Relaxed crystal structures

Li3Bi2(BO3)3 (P21/c), relaxed in r2SCANh:
{"group": "P2_1/c", "cell": {"a": 6.091, "b": 13.414, "c": 10.171, "beta": 117.58}, "sites": [["Li", "4e", 0.0694, 0.1071, 0.1837], ["Li", "4e", 0.4132, 0.6528, 0.4918], ["Li", "4e", 0.4661, 0.2237, 0.2267], ["Bi", "4e", 0.0151, 0.6643, 0.691], ["Bi", "4e", 0.3587, 0.0114, 0.6462], ["B", "4e", 0.0989, 0.692, -0.0203], ["B", "4e", 0.2871, 0.0174, 0.0367], ["B", "4e", 0.3734, 0.1618, 0.4528], ["O", "4e", 0.005, 0.604, 0.9001], ["O", "4e", 0.1141, 0.7304, 0.3968], ["O", "4e", 0.1721, -0.0024, 0.8886], ["O", "4e", 0.1815, 0.6939, 0.1286], ["O", "4e", 0.3208, 0.1129, 0.0897], ["O", "4e", 0.337, 0.2487, 0.3729], ["O", "4e", 0.326, 0.0704, 0.3847], ["O", "4e", 0.3706, 0.563, 0.6346], ["O", "4e", 0.4592, 0.1623, 0.6044]]}

Na3Bi2(BO3)3 (P21/c), relaxed in r2SCANh:
{"group": "P2_1/c", "cell": {"a": 7.319, "b": 13.399, "c": 11.048, "beta": 127}, "sites": [["Na", "4e", 0.0649, 0.113, 0.1352], ["Na", "4e", 0.3466, 0.6661, 0.391], ["Na", "4e", 0.5653, 0.271, 0.3022], ["Bi", "4e", -0.0609, 0.6555, 0.7002], ["Bi", "4e", 0.3831, 0.0137, 0.6249], ["B", "4e", 0.0257, 0.6874, -0.0135], ["B", "4e", 0.3126, 0.0179, 0.0392], ["B", "4e", 0.3757, 0.1542, 0.4413], ["O", "4e", -0.1248, 0.615, 0.8798], ["O", "4e", 0.1326, 0.7589, 0.4384], ["O", "4e", 0.2167, -0.0073, 0.893], ["O", "4e", 0.0729, 0.7014, 0.1242], ["O", "4e", 0.3243, 0.1165, 0.0773], ["O", "4e", 0.3306, 0.2423, 0.3641], ["O", "4e", 0.322, 0.0628, 0.3723], ["O", "4e", 0.3754, 0.5572, 0.6446], ["O", "4e", 0.4879, 0.1539, 0.5955]]}

K3Bi2(BO3)3 (P21/c), relaxed in r2SCANh:
{"group": "P2_1/c", "cell": {"a": 8.036, "b": 14.759, "c": 11.3, "beta": 127.31}, "sites": [["K", "4e", 0.1185, -0.0854, 0.5116], ["K", "4e", 0.2119, 0.6579, 0.3355], ["K", "4e", 0.5231, 0.259, 0.2884], ["Bi", "4e", -0.1927, 0.6607, 0.6183], ["Bi", "4e", 0.6665, -0.0177, 0.7459], ["B", "4e", -0.058, 0.779, -0.0652], ["B", "4e", 0.6414, -0.0236, 0.1868], ["B", "4e", 0.4464, 0.1442, 0.514], ["O", "4e", -0.1524, 0.5126, 0.7525], ["O", "4e", -0.0537, 0.7696, 0.3304], ["O", "4e", 0.462, 0.0994, 0.8968], ["O", "4e", 0.0506, 0.7498, 0.0778], ["O", "4e", 0.1756, 0.1426, 0.1077], ["O", "4e", 0.4301, 0.2369, 0.5151], ["O", "4e", 0.5062, 0.109, 0.4298], ["O", "4e", 0.5348, 0.4545, 0.702], ["O", "4e", 0.4242, 0.0896, 0.6]]}

Li3Sb2(BO3)3 (P21/c), relaxed in r2SCANh:
{"group": "P2_1/c", "cell": {"a": 6.331, "b": 13.131, "c": 10.59, "beta": 120.84}, "sites": [["Li", "4e", 0.0662, 0.0985, 0.1663], ["Li", "4e", 0.3993, 0.6445, 0.487], ["Li", "4e", 0.4894, 0.2344, 0.2268], ["Sb", "4e", -0.027, 0.6716, 0.6918], ["Sb", "4e", 0.3626, 0.0178, 0.6335], ["B", "4e", 0.0417, 0.7048, -0.0382], ["B", "4e", 0.3161, 0.0217, 0.0509], ["B", "4e", 0.3808, 0.1544, 0.4402], ["O", "4e", -0.1058, 0.6273, 0.87], ["O", "4e", 0.1134, 0.7312, 0.3864], ["O", "4e", 0.2128, -0.0135, 0.9124], ["O", "4e", 0.1136, 0.7134, 0.1063], ["O", "4e", 0.3235, 0.1226, 0.0857], ["O", "4e", 0.3472, 0.2489, 0.3733], ["O", "4e", 0.3216, 0.0669, 0.3614], ["O", "4e", 0.4127, 0.5544, 0.6606], ["O", "4e", 0.4786, 0.1491, 0.59]]}

Li3B3As2O9 (P21/c), relaxed in r2SCANh:
{"group": "P2_1/c", "cell": {"a": 6.307, "b": 12.564, "c": 10.807, "beta": 121.4}, "sites": [["Li", "4e", 0.0579, 0.0907, 0.1582], ["Li", "4e", 0.4079, 0.6424, 0.4609], ["Li", "4e", 0.5355, 0.2432, 0.2511], ["As", "4e", -0.0456, 0.6755, 0.7151], ["As", "4e", 0.4231, 0.0122, 0.6486], ["B", "4e", 0.0492, 0.702, -0.043], ["B", "4e", 0.3285, 0.0247, 0.069], ["B", "4e", 0.3681, 0.1491, 0.4392], ["O", "4e", -0.1022, 0.6237, 0.8537], ["O", "4e", 0.1074, 0.7281, 0.3732], ["O", "4e", 0.2283, -0.0054, 0.9305], ["O", "4e", 0.131, 0.7066, 0.0948], ["O", "4e", 0.3757, 0.1246, 0.1226], ["O", "4e", 0.3403, 0.2494, 0.3774], ["O", "4e", 0.3117, 0.0589, 0.3564], ["O", "4e", 0.388, 0.5593, 0.6728], ["O", "4e", 0.4722, 0.1409, 0.5856]]}

Na3B3As2O9 (P21/c), relaxed in r2SCANh:
{"group": "P2_1/c", "cell": {"a": 7.582, "b": 12.576, "c": 11.371, "beta": 130.43}, "sites": [["Na", "4e", 0.0372, 0.1097, 0.0892], ["Na", "4e", 0.2841, 0.6528, 0.3457], ["Na", "4e", 0.5634, 0.2674, 0.3021], ["As", "4e", -0.0863, 0.6522, 0.714], ["As", "4e", 0.4667, 0.0035, 0.6499], ["B", "4e", 0.018, 0.6752, -0.0357], ["B", "4e", 0.3366, 0.0353, 0.0676], ["B", "4e", 0.3708, 0.1525, 0.4399], ["O", "4e", -0.1386, 0.6041, 0.8369], ["O", "4e", 0.119, 0.7608, 0.4197], ["O", "4e", 0.2453, 0.015, 0.921], ["O", "4e", 0.056, 0.6837, 0.0931], ["O", "4e", 0.4046, 0.1277, 0.142], ["O", "4e", 0.332, 0.253, 0.3809], ["O", "4e", 0.3136, 0.0638, 0.3467], ["O", "4e", 0.3361, 0.5501, 0.6525], ["O", "4e", 0.4902, 0.1357, 0.5936]]}
